Relaxed structures: Pm-3m YPt3(111) on Pm-3m LaMg(111)

1 cell of YPt3(111) on 1 of LaMg(111), with [01-1] along [10-1]; the film is strained by −3.0% and −3.0% in the plane and +2.5% along its normal. The learned potential PET-MAD placed the film on the substrate, for up to three pairs of terminations. DFT then relaxed up to 6 Å on each side of the interface, with the rest of the substrate held and the rest of the film rigid, and the same atoms of each slab alone.

The interface (6 La, 6 Mg, 15 Pt and 5 Y atoms), relaxed in r2SCAN+rVV10:
32
Lattice="5.6052 0 0 -2.8026 4.8542 0 0 0 38.4" pbc="T T F"
La 2.801 4.837 7.106
Mg -0.002 3.224 8.215
La 2.801 1.611 9.208
Mg 2.802 4.85 10.362
La -0.002 3.235 11.578
Mg 2.803 1.618 12.673
La 0 0 13.817
Mg 0.008 3.234 15.067
La 2.805 1.621 15.963
Mg -0.004 0.009 17.294
La 0.014 3.238 18.824
Mg 2.819 1.62 19.31
Y 0.014 0.003 21.189
Pt -1.364 2.444 21.359
Pt 1.393 2.442 21.357
Pt 0.013 4.829 21.358
Pt 0.018 1.606 23.746
Pt -1.396 4.053 23.749
Pt 1.43 4.051 23.746
Y 2.819 1.619 23.786
Pt 1.41 0.814 26.174
Pt 4.213 0.814 26.174
Y 0.009 3.241 26.174
Pt 2.812 3.241 26.174
Y 0.008 0.008 28.555
Pt 2.809 0.024 28.586
Pt 1.424 2.425 28.585
Pt 4.195 2.425 28.586
Pt 0.003 1.616 30.93
Pt -1.407 4.058 30.928
Pt 1.416 4.055 30.929
Y 2.806 1.622 31.309

The strained slab of Pm-3m YPt3(111) alone (15 Pt and 5 Y atoms), relaxed in r2SCAN+rVV10:
20
Lattice="5.6052 0 0 -2.8026 4.8542 0 0 0 24" pbc="T T F"
Y 0.001 0.009 6.939
Pt 2.802 0.023 7.248
Pt 1.412 2.43 7.246
Pt 4.192 2.43 7.248
Pt 0.004 1.606 9.581
Y 2.807 1.624 9.603
Pt -1.406 4.057 9.575
Pt 1.421 4.061 9.581
Pt 1.415 0.809 12
Pt 4.217 0.809 12
Y 0.013 3.236 12
Pt 2.816 3.236 12
Y 0.012 0.002 14.381
Pt 2.813 0.019 14.412
Pt 1.428 2.42 14.411
Pt 4.199 2.419 14.412
Pt 0.008 1.61 16.757
Pt 1.42 4.05 16.755
Pt -1.403 4.052 16.754
Y 2.81 1.616 17.135

The interface (6 La, 6 Mg, 15 Pt and 5 Y atoms), relaxed in r2SCAN+rVV10:
32
Lattice="5.6052 0 0 -2.8026 4.8542 0 0 0 38.4" pbc="T T F"
Mg 0.003 3.224 7.164
La 2.803 1.605 8.084
Mg 2.802 4.842 8.974
La -0.004 3.231 10.311
Mg 2.803 1.615 11.446
La 0 0 12.548
Mg 0 3.236 13.692
La 2.798 1.624 15.054
Mg 0 0.004 15.729
La 0.014 3.235 17.079
La 0.001 0.018 19.016
Mg 2.797 1.639 19.154
Y 0.008 3.253 21.293
Pt 1.4 0.82 21.367
Pt 4.215 0.824 21.365
Pt 2.811 3.264 21.366
Pt 0.009 1.643 23.772
Y 2.812 1.634 23.816
Pt -1.385 4.058 23.776
Pt 1.403 4.058 23.772
Y 0.012 0.016 26.201
Pt 2.814 0.016 26.201
Pt -1.39 2.443 26.201
Pt 1.413 2.443 26.201
Pt 1.428 0.837 28.612
Pt 4.2 0.837 28.612
Pt 2.815 3.237 28.611
Y 0.014 3.255 28.581
Pt 0.01 1.65 30.954
Pt -1.383 4.059 30.955
Pt 1.404 4.062 30.957
Y 2.81 1.638 31.335
